Relaxed structures from a DFT study of an O vacancy holding one H in amorphous In-Hf oxide (In:Hf = 5:1)

They can include metastable forms and reference structures, such as a clean host or a free molecule. Learned potentials proposed many of the starting structures, and made any amorphous part.

A periodic cell (HHf10In50O94, charge +1), relaxed in HSE06:
155
Lattice="12.5342 0 0 0 12.5342 0 0 0 12.5342" pbc="T T T"
In 8.173 7.718 0.221
In 11.559 9.268 0.229
In 2.269 11.243 0.206
O 11.743 4.951 0.26
O 10.415 7.398 0.332
O 3.432 9.291 0.31
Hf 5.253 9.966 0.33
O 12.279 11.246 0.287
O 9.102 0.129 0.42
In 8.254 10.854 0.495
In 5.218 0.693 0.638
In 1.519 4.988 0.592
O 0.754 8.32 0.787
O 8.205 5.815 1.047
O 1.365 0.518 1.093
O 4.118 11.57 1.227
O 4.061 2.337 1.296
O 5.779 8.128 1.279
O 10.295 3.038 1.479
In 8.643 1.746 1.714
In 4.096 6.906 1.796
O 8.498 9.224 1.784
O 6.77 0.786 1.921
O 0.93 3.318 2.043
O 3.225 4.962 1.992
In 11.147 5.957 1.983
In 5.207 3.886 2.085
O 10.923 0.43 2.333
O 0.771 6.163 2.348
Hf 12.473 11.809 2.266
In 2.38 1.726 2.535
O 11.63 9.922 2.5
O 1.691 10.504 2.523
O 7.334 3.483 2.598
In 11.777 2.262 2.685
Hf 0.884 8.514 2.768
O 5.718 5.819 2.875
O 5.782 10.444 2.868
Hf 8.018 5.365 2.955
O 2.921 8.091 3.021
In 6.46 8.455 3.232
In 3.643 10.986 3.246
O 11.382 7.574 3.281
O 9.952 4.956 3.403
In 9.852 9.099 3.413
O 0.735 0.652 3.634
In 1.785 4.793 3.586
In 6.857 12.228 3.623
O 3.606 0.486 3.806
O 8.46 1.193 3.821
O 8.171 7.389 3.822
O 8.323 10.723 4.226
O 2.46 2.964 4.337
O 5.129 3.374 4.373
H 7.567 10.183 4.515
O 11.458 2.257 4.772
In 7.183 2.776 4.795
O 5.312 7.729 4.878
O 0.983 8.356 4.887
O 7.296 5 4.96
In 5.141 5.474 5.029
O 6.056 0.926 5.083
O 2.999 5.86 5.123
O 0.245 5.018 5.244
In 3.11 8.097 5.165
O 3.753 10.233 5.201
Hf 3.963 1.871 5.284
In 11.906 7.029 5.252
O 11.082 11.86 5.261
In 9.702 0.859 5.402
In 10.685 4.075 5.446
O 10.275 9.089 5.437
Hf 0.126 0.56 5.57
O 8.991 2.839 5.937
O 10.152 6.068 5.899
In 8.135 6.594 5.952
O 0.932 11.247 5.962
O 1.965 1.062 6.323
In 5.751 9.367 6.395
In 1.926 4.593 6.548
In 11.923 9.948 6.489
In 8.694 10.085 6.51
In 2.883 11.535 6.592
O 4.329 0.528 6.92
O 3.556 3.253 6.885
O 8.449 12.307 6.897
O 5.308 5.481 7.14
O 7.619 8.23 7.066
In 6.409 0.448 7.177
O 6.665 2.587 7.18
O 11.865 7.698 7.214
O 3.88 8.441 7.183
O 11.443 0.986 7.337
O 10.644 4.063 7.656
O 10.237 10.362 7.905
In 8.509 3.497 8.008
O 8.342 5.7 7.966
In 10.492 6.156 8.046
O 1.042 3.444 8.132
O 2.039 5.971 8.129
In 2.4 1.844 8.18
In 5.266 3.674 8.297
In 4.024 6.611 8.311
O 0.515 9.805 8.274
O 5.819 10.293 8.36
In 9.911 12.467 8.537
In 11.669 2.559 8.715
In 0.779 7.795 8.72
O 2.986 11.418 8.71
In 7.599 7.405 9.14
O 9.504 1.938 9.205
In 3.989 9.528 9.17
O 6.291 0.183 9.276
O 12.143 6.081 9.329
O 4 2.2 9.423
O 5.429 7.632 9.531
O 8.24 9.44 9.486
O 0.987 0.963 9.559
In 0.91 11.354 9.558
O 7.127 3.53 9.723
O 9.815 7.435 9.672
O 2.652 8.005 9.687
In 1.256 4.755 9.849
O 4.32 4.911 9.846
Hf 10.259 9.493 9.828
In 4.331 0.153 10.014
O 11.299 11.52 9.953
Hf 6.883 10.771 10.123
O 8.541 12.065 10.221
In 7.634 1.516 10.516
O 12.12 3.552 10.487
O 11.866 8.458 10.71
O 4.828 10.546 10.813
O 9.808 4.968 11.048
O 7.289 6.562 11.116
O 1.646 10.224 11.091
In 5.174 6.328 11.212
Hf 11.283 6.404 11.178
O 5.668 1.669 11.435
In 4.287 3.246 11.354
O 0.968 6.196 11.443
O 3.009 0.42 11.56
In 1.228 1.593 11.631
O 2.18 3.537 11.573
In 7.729 4.562 11.623
In 2.082 8.14 11.708
O 9.867 10.076 11.786
In 10.742 12.272 11.825
O 7.088 9.338 11.876
O 11.691 1.553 11.96
Hf 10.674 3.339 12.017
O 8.609 2.689 12.057
O 3.508 6.618 12.35
O 6.459 11.64 12.258
O 5.656 4.507 12.428
